Relaxed structures: amorphous Al60La29Si11 oxide

A learned potential made each cell by melting and quenching, and DFT then relaxed it at 0 K.

A cell of the glass, with its volume free (Al23La11O59Si4), relaxed in r2SCAN+rVV10:
97
Lattice="10.9228 0 0 0 10.9228 0 0 0 10.9228" pbc="T T T"
O 6.28 1.849 0.103
O 0.923 5.589 0.065
O 5.232 4.585 0.198
La 4.835 10.826 0.169
O 3.398 7.673 0.286
O 6.029 8.256 0.435
O 0.747 2.904 0.507
Al 1.733 7.062 0.481
Al 10.648 9.452 0.802
O 8.883 9.224 0.902
Al 2.363 2.739 1.027
O 8.982 5.063 1.113
Al 4.748 7.751 1.445
O 8.896 1.631 1.57
O 3.074 4.313 1.684
Si 4.719 4.765 1.69
O 6.651 10.416 2.004
O 10.029 7.165 2.24
O 4.742 6.258 2.304
O 1.753 6.957 2.326
O 0.256 9.664 2.421
La 6.919 1.826 2.536
O 2.191 1.935 2.52
Si 9.588 5.603 2.494
Al 8.091 9.389 2.492
La 10.798 1.233 2.72
O 5.743 3.955 2.686
O 4.483 8.89 2.748
Al 1.773 5.222 2.788
O 4.574 0.726 2.957
O 0.051 4.887 3.105
Al 0.468 8.073 3.204
Al 5.476 10.176 3.39
O 8.405 5.414 3.645
O 8.811 10.623 3.631
O 7.331 8.334 3.683
Al 3.248 1.482 3.809
Al 6.88 4.569 3.993
O 2.786 5.161 4.211
O 1.859 8.875 4.187
O 7.538 3 4.468
La 3.721 7.397 4.555
O 1.893 0.649 4.678
O 10.703 7.568 4.781
O 10.447 2.558 4.854
O 6.259 10.653 4.914
O 3.644 2.652 5.036
O 5.602 5.075 5.068
Al 3.988 4.335 5.203
Si 2.088 10.074 5.24
Al 7.998 10.497 5.158
Al 7.229 7.784 5.33
Al 8.841 2.542 5.527
O 3.637 9.895 5.648
La 9.98 5.503 5.721
O 5.577 7.872 5.976
O 8.563 0.902 6.178
O 7.835 6.402 6.208
Al 0.632 8.075 6.241
O 2.16 7.246 6.346
O 8.035 9.115 6.304
La 1.438 2.611 6.445
O 1.049 9.79 6.481
O 8.8 3.695 6.849
O 3.746 5.007 6.825
O 0.946 4.831 6.862
La 5.238 9.899 7.185
Al 2.285 5.839 7.418
La 6.012 5.665 7.472
O 10.369 7.592 7.454
Al 9.433 0.791 7.705
O 0.147 1.305 7.731
Al 8.965 8.581 7.759
O 2.911 1.285 8.122
O 9.466 10.129 8.432
Al 8.726 3.569 8.601
O 8.606 1.841 8.83
O 5.268 7.636 8.755
O 4.782 3.04 8.865
O 2.522 6.674 8.929
La 1.215 10.535 8.943
O 8.009 7.757 9.012
Si 3.293 2.483 9.147
O 2.093 3.592 9.098
O 7.21 4.263 9.171
O 10.085 4.397 9.322
O 3.499 9.626 9.257
Al 3.639 7.861 9.436
O 6.399 10.15 9.443
Al 6.553 8.396 9.735
Al 5.986 3.367 10.108
Al 0.689 4.06 10.134
La 9.617 6.515 10.474
La 8.424 0.415 10.614
O 3.312 1.857 10.722
O 0.569 8.244 10.784
O 10.866 0.026 10.857

A cell of the glass, with its volume free (Al23La11O59Si4), relaxed in r2SCAN+rVV10:
97
Lattice="10.9654 0 0 0 10.9654 0 0 0 10.9654" pbc="T T T"
O 3.41 0.796 0.102
La 10.67 4.099 0.126
O 4.204 3.934 0.828
La 6.756 3.877 0.84
Al 1.337 1.481 1.029
Al 4.013 2.1 1.163
O 3.013 7.053 1.262
O 8.004 10.812 1.279
O 8.233 5.636 1.404
Al 7.102 7.003 1.382
O 0.99 10.751 1.447
O 5.692 1.723 1.502
O 10.761 6.673 1.626
O 0.068 2.5 1.707
La 10.009 9.544 1.783
Al 3.715 5.33 1.936
O 5.593 6.153 1.859
La 2.955 9.645 1.904
O 2.619 2.067 2.184
Al 1.447 6.721 2.166
Al 7.076 0.933 2.269
O 1.942 5.051 2.347
Al 9.512 5.936 2.607
O 7.854 8.027 2.57
O 7.973 2.385 2.706
O 9.804 4.289 3.102
O 1.467 8.108 3.291
O 4.848 8.498 3.33
Al 5.262 6.812 3.523
La 1.093 3.253 3.673
O 4.109 5.502 3.743
O 6.569 10.904 3.687
O 3.713 10.83 3.847
Si 8.827 3.178 3.866
O 9.443 10.608 3.931
O 9.451 6.727 4.184
Al 7.91 7.565 4.271
Al 5.186 9.932 4.267
O 1.266 0.736 4.456
O 9.947 2.229 4.612
O 6.518 6.621 4.687
O 7.769 3.892 4.823
Al 7.916 10.568 4.789
Al 10.543 0.596 4.918
Si 2.619 0.061 5.051
Al 1.602 8.081 5.078
O 7.815 8.914 5.379
O 2.756 3.798 5.457
Al 3.544 5.362 5.481
O 2.837 6.96 5.574
O 2.311 9.579 5.709
Al 10.114 6.46 5.86
O 10.704 4.837 5.955
O 5.301 9.826 5.99
O 3.352 1.051 6.079
O 0.196 7.831 6.057
O 7.73 0.632 6.186
O 10.466 10.915 6.527
Al 2.826 2.58 6.703
La 7.022 4.941 6.658
O 8.598 6.761 6.701
O 4.665 5.462 6.858
Al 7.806 8.272 7.053
La 4.133 8.213 7.246
Al 8.975 0.266 7.329
O 1.173 2.458 7.265
La 5.504 0.838 7.376
Al 0.378 4.076 7.355
O 1.775 5.111 7.833
O 4.078 2.714 7.92
O 7.757 3.138 7.861
O 8.549 9.598 7.942
O 6.47 7.705 8.042
La 0.043 9.16 8.404
O 2.068 7.729 8.569
O 4.256 10.309 8.609
O 9.599 1.246 8.707
O 10.643 6.689 8.721
Al 0.505 1.793 8.85
O 10.588 3.583 8.843
Si 1.211 6.327 8.759
O 1.377 0.153 8.925
Si 8.269 2.269 9.096
O 7.124 1.06 9.198
La 3.911 4.552 9.187
Al 6.089 6.837 9.545
O 4.349 7.005 9.581
O 6.204 5.093 9.682
Al 2.932 10.714 9.71
O 1.835 5.918 10.246
La 7.615 9.929 10.212
O 1.196 2.318 10.411
Al 2.875 7.457 10.406
O 8.479 2.989 10.534
O 9.779 9.368 10.482
O 2.683 9.182 10.627
O 6.839 7.747 10.822

A cell of the glass, with its volume free (Al23La11O61Si5), relaxed in r2SCAN+rVV10:
100
Lattice="10.9811 0 0 0 10.9811 0 0 0 10.9811" pbc="T T T"
Al 4.826 3.533 0.336
La 6.059 8.517 0.383
La 7.111 0.999 0.619
O 1.478 5.174 0.62
Al 10.735 5.581 0.661
O 2.072 9.328 0.716
O 8.504 8.126 0.894
Al 10.067 2.35 1.037
O 5.767 4.959 1.038
La 2.677 0.586 1.067
Si 10.066 8.464 1.112
O 4.954 1.884 1.243
O 10.067 4.104 1.244
O 4.039 7.119 1.314
O 0.573 1.611 1.611
O 10.741 7.019 1.736
O 3.694 3.865 1.889
Al 2.984 8.407 1.862
Al 4.404 5.539 2.045
O 8.746 1.779 2.057
O 6.751 10.054 2.161
O 10.306 9.467 2.338
O 4.073 9.602 2.604
La 1.427 3.481 2.73
Al 4.488 2.276 2.924
O 2.891 1.556 3.166
O 1.977 7.972 3.221
O 7.561 6.512 3.26
Al 0.493 7.108 3.423
Al 5.508 10.294 3.365
La 8.25 8.691 3.512
Al 9.028 1.983 3.788
O 3.979 5.778 3.763
O 5.39 0.96 3.868
O 0.668 5.467 3.952
O 10.402 3.067 4.057
O 7.758 3.223 4.208
O 4.839 3.312 4.326
Al 7.788 5.151 4.281
O 9.288 0.393 4.479
La 0.388 10.509 4.528
O 10.492 7.925 4.646
La 3.839 7.917 4.824
O 5.961 9.228 4.754
Al 10.618 4.497 5.007
Al 3.817 4.578 5.034
Al 6.334 3.124 5.24
O 2.386 3.587 5.192
O 9.222 5.49 5.261
O 6.529 4.912 5.48
O 2.78 9.99 5.451
O 1.143 1.457 5.619
La 3.722 1.057 5.763
Al 9.628 7.091 5.953
O 8.195 8.048 5.998
Si 1.399 2.887 6.333
Al 6.597 8.634 6.357
O 0.268 4.034 6.588
O 4.121 5.166 6.644
O 2.607 7.67 6.64
O 5.784 2.368 6.685
Al 5.853 5.532 6.938
O 5.586 7.275 6.85
O 0.602 9.943 6.961
Al 2.274 9.359 7.199
O 2.313 2.465 7.617
O 10.163 6.718 7.56
O 6.697 9.748 7.604
O 3.592 10.541 7.829
Al 10.768 10.933 8.109
O 10.739 1.731 8.206
O 6.456 4.545 8.246
O 7.961 1.835 8.325
O 9.162 10.426 8.315
Al 6.279 2.69 8.398
La 3.347 6.592 8.43
Al 7.425 -0.001 8.546
Al 10.603 5.351 8.568
O 9.454 3.997 8.719
O 5.739 0.899 8.842
Si 9.41 2.401 8.895
O 2.121 8.516 8.903
O 1.382 5.199 8.986
Al 1.706 1.683 9.088
La 8.777 8.246 9.081
Si 4.338 0.111 9.186
O 1.008 0.008 9.49
O 3.32 1.259 9.796
O 6.875 7.084 9.76
O 9.956 6.058 10.146
Al 1.292 9.341 10.15
O 6.2 3.019 10.23
O 3.612 4.352 10.175
O 7.433 10.215 10.204
O 1.326 2.886 10.309
Si 1.992 4.354 10.281
La 7.555 5.024 10.408
O 4.549 10.051 10.404
O 9.312 1.991 10.469
O 10.669 8.8 10.614

A cell of the glass, with its volume free (Al24La12O62Si4), relaxed in r2SCAN+rVV10:
102
Lattice="11.0902 0 0 0 11.0902 0 0 0 11.0902" pbc="T T T"
O 2.3 5.112 0.01
O 3.298 10.659 0.231
Al 6.861 4.382 0.315
O 5.41 5.363 0.271
O 8.089 5.616 0.259
O 9.814 7.824 0.336
O 0.946 9.5 0.529
O 9.632 2.516 0.622
Al 3.741 5.877 0.622
La 0.916 2.373 0.739
Al 10.306 9.467 0.734
La 6.566 7.463 1.033
O 7.438 0.521 1.328
La 10.107 5.775 1.369
Al 8.288 2.028 1.613
O 7.025 3.303 1.637
Al 2.209 10.318 1.609
O 1.044 0.51 2.062
O 2.93 2.699 2.301
O 9.411 9.701 2.263
O 3.464 5.588 2.367
O 5.612 8.932 2.576
O 0.699 4.303 2.652
O 2.449 8.792 2.653
O 8.315 7.213 2.805
O 3.596 10.935 2.892
Al 2.437 4.249 2.95
O 10.836 7.618 3.131
Si 9.414 8.403 3.22
Al 3.858 1.537 3.271
Al 4.072 9.285 3.345
O 8.236 2.031 3.404
Al 6.677 3.244 3.399
O 9.229 4.709 3.354
O 5.52 1.922 3.53
O 6.385 5.143 3.519
La 7.138 10.888 3.676
Al 7.97 5.792 3.868
Al 1.302 8.143 3.867
Al 10.751 4.158 4.095
La 0.875 0.625 4.41
O 10.542 2.489 4.575
La 4.268 6.014 4.632
O 8.826 8.97 4.614
O 2.586 4.214 4.732
O 1.945 6.792 4.724
O 3.021 1.519 4.849
O 4 8.478 4.903
O 0.767 9.438 4.941
Al 8.842 2.359 5.155
O 7.229 3.379 5.162
O 8.389 6.284 5.507
O 6.176 9.925 5.502
O 10.733 5.038 5.606
O 8.313 0.79 5.751
Al 3.218 2.942 5.792
O 4.777 3.738 5.966
Al 8.813 7.937 6.009
Si 6.309 3.678 6.483
Al 9.206 5.019 6.56
Al 3.619 8.328 6.59
O 0.744 0.215 6.724
O 10.4 8.018 6.74
O 9.065 3.265 6.793
La 1.157 6.273 6.792
Al 0.493 9.493 6.793
O 3.765 6.563 6.968
Si 6.349 9.441 7.005
O 7.58 8.335 7.199
Al 7.662 0.968 7.333
O 6.706 5.026 7.257
O 2.036 8.653 7.265
O 2.512 2.49 7.38
O 6.458 2.345 7.498
O 4.99 8.754 7.639
O 6.727 10.707 7.939
Al 1.566 1.044 8.012
O 9.566 5.619 8.16
O 10.903 9.724 8.535
O 1.725 4.67 8.61
O 8.735 1.008 8.723
La 5.39 6.405 8.706
O 2.765 0.006 8.755
Al 2.928 3.428 8.853
O 4.565 3.984 8.875
Al 5.759 2.73 9.136
Al 10.208 0.109 9.209
O 0.27 1.459 9.227
La 9.399 3.373 9.245
La 9.399 7.759 9.179
O 0.85 6.925 9.517
La 2.277 8.929 9.792
O 5.251 1.238 9.86
O 7.111 3.405 9.975
Si 1.192 5.415 9.962
Al 3.579 0.782 10.113
O 7.03 8.349 10.124
O 2.699 2.32 10.183
La 7.078 10.747 10.402
O 11.01 4.59 10.548
O 9.489 10.447 10.624
O 3.927 7.323 10.669

A cell of the glass, with its volume free (Al23La11O59Si4), relaxed in r2SCAN+rVV10:
97
Lattice="10.7031 0 0 0 10.7031 0 0 0 10.7031" pbc="T T T"
O 1.299 1.645 0.024
Al 4.123 5.991 0.119
O 3.597 7.686 0.059
O 9.264 2.115 0.288
O 0.228 4.301 0.266
O 6.708 1.698 0.375
O 5.464 9.393 0.514
O 7.358 4.558 0.779
Al 4.951 3.229 1.126
La 9.327 5.896 1.063
Al 10.61 2.806 1.203
Al 6.743 8.303 1.155
La 1.4 8.405 1.285
Al 7.861 2.758 1.385
O 3.886 1.92 1.495
O 4.577 4.933 1.482
Al 2.245 1.351 1.577
O 7.671 9.658 1.806
O 6.137 6.959 2.089
O 2.469 6.676 2.248
O 9.372 3.697 2.251
La 5.703 0.549 2.429
O 1.144 2.446 2.387
O 6.232 3.24 2.438
Al 6.25 5.143 2.411
O 2.141 10.497 2.403
O 8.114 1.472 2.667
O 10.493 6.964 2.849
O 10.219 10.205 2.942
La 1.401 4.734 3.006
Al 8.547 10.506 3.093
O 7.674 5.352 3.613
La 4.063 7.445 3.72
Al 1.028 10.335 3.749
O 4.853 9.607 3.771
O 2.99 4.023 4.298
O 5.253 5.244 4.325
O 1.253 8.62 4.334
O 7.358 10.45 4.338
La 8.398 3.133 4.409
Si 0.09 7.4 4.42
O 0.191 3.423 4.767
Al 6.797 6.097 4.935
O 1.515 0.791 5.013
Al 6.142 9.445 4.996
O 5.066 2.549 5.1
Si 4.355 4.029 5.115
O 6.305 7.724 5.129
O 0.647 6.017 5.15
O 9.477 7.906 5.206
O 9.788 1.291 5.609
Si 0.554 1.996 5.558
O 3.644 7.801 5.936
Al 0.356 4.608 6.29
Al 5.702 1.541 6.39
O 7.389 1.972 6.369
O 5.483 10.417 6.38
O 6.8 5.342 6.496
O 4.052 4.477 6.668
Al 9.385 8.761 6.715
La 2.526 9.629 6.74
O 9.35 4.199 6.755
Al 8.638 0.849 6.885
O 1.068 2.798 6.891
O 8.064 9.889 6.911
O 0.26 9.386 7.184
Al 7.846 4.515 7.543
La 4.673 6.684 7.554
O 5.007 1.94 7.938
Al 6.222 9.699 7.894
O 0.907 5.037 7.951
O 6.655 7.997 8.045
O 2.288 0.768 8.237
O 9.38 7.833 8.244
O 1.926 7.697 8.344
O 9.436 1.142 8.412
La 3.092 3.086 8.382
O 4.528 9.219 8.654
O 7.32 3.309 8.772
Al 0.308 8.389 8.775
O 6.764 0.286 8.943
La 10.181 3.176 8.948
O 8.082 5.539 9.024
Al 7.899 7.286 8.998
Al 1.524 6.145 9.156
Al 6.178 1.963 9.325
Al 1.622 0.237 9.722
O 2.941 5.271 9.715
O 5.564 6.034 9.772
Al 6.617 4.634 9.879
O 0.319 9.747 9.966
O 5.162 3.39 10.068
O 0.366 7.028 10.228
Si 4.173 9.129 10.244
La 8.624 10.667 10.312
O 2.942 10.131 10.607
O 7.965 7.811 10.671

A cell of the glass, with its volume free (Al23La11O61Si5), relaxed in r2SCAN+rVV10:
100
Lattice="11.0265 0 0 0 11.0265 0 0 0 11.0265" pbc="T T T"
Al 0.081 2.156 0.035
La 3.31 1.973 0.216
O 4.029 4.238 0.332
Al 5.885 4.289 0.36
O 7.414 0.832 0.565
O 9.507 2.556 0.618
O 3.428 8.782 0.773
O 4.887 0.182 1.136
O 5.605 2.641 1.242
La 10.16 4.898 1.176
O 1.038 2.672 1.448
O 9.405 7.713 1.433
Si 6.127 1.159 1.474
O 6.653 5.237 1.658
La 6.986 7.647 1.667
La 2.886 5.928 2.25
O 0.627 6.285 2.203
O 2.615 0.903 2.296
Al 10.743 7.737 2.659
O 5.95 9.212 2.78
Si 1.465 1.878 2.857
O 0.682 9.16 2.882
La 3.448 9.738 2.982
O 6.435 1.004 3.12
O 9.929 3.97 3.22
O 0.22 0.931 3.403
Al 6.299 4.964 3.357
O 4.569 4.905 3.615
La 8.998 1.926 3.69
O 6.919 3.416 3.833
O 3.256 7.585 3.771
O 1.9 3.055 3.897
O 7.198 6.413 3.899
O 9.81 7.154 4.001
Al 6.411 10.361 3.996
Al 0.598 10.352 4.146
O 4.394 2.326 4.203
Si 5.952 2.195 4.347
O 8.106 10.416 4.324
Al 3.452 3.823 4.595
Si 8.491 6.783 4.838
O 4.898 10.522 4.827
O 2.293 5.319 4.918
O 2.166 10.583 4.881
La 11.009 4.507 5.217
Al 2.803 6.965 5.365
O 10.579 9.755 5.439
O 10.058 2.366 5.571
O 6.687 1.693 5.672
Al 8.811 9.659 5.713
O 8.888 5.519 5.763
O 8.156 8.018 5.85
Al 3.553 10.903 5.89
O 1.711 7.957 6.238
O 4.072 3.823 6.295
O 4.236 6.866 6.501
Al 0.421 8.931 6.801
O 3.389 1.263 6.948
Al 4.718 5.263 7.132
O 8.709 10.619 7.149
O 3.965 9.871 7.298
La 10.372 1.326 7.52
O 6.408 4.976 7.453
Al 4.582 8.268 7.574
Al 3.21 2.992 7.669
O 1.421 3.13 7.68
O 10.409 7.78 7.706
La 6.549 2.55 7.877
O 10.058 4.178 7.922
La 8.378 6.178 7.923
O 0.579 10.33 7.902
O 6.294 8.091 8.075
Al 4.132 0.404 8.406
O 1.196 5.646 8.409
O 5.898 0.427 8.542
O 3.747 4.741 8.512
Si 0.519 4.197 8.576
Al 0.402 7.069 8.948
O 4.081 2.222 9.041
O 8.527 1.548 9.071
La 7.663 10.167 9.098
O 4.069 7.776 9.226
Al 0.409 10.096 9.639
Al 5.973 7.563 9.739
O 1.249 8.48 9.736
O 3.489 10.777 9.92
O 0.496 3.607 10.114
Al 3.828 5.449 10.081
O 10.273 6.487 10.14
O 7.809 7.494 10.157
O 9.844 9.512 10.177
O 0.591 0.711 10.284
O 7.075 3.545 10.266
O 5.53 5.993 10.431
Al 2.766 7.974 10.404
Al 8.123 2.187 10.649
Al 9.431 7.907 10.714
O 5.969 9.03 10.767
O 2.554 6.333 10.894
Al 4.524 9.932 11.019
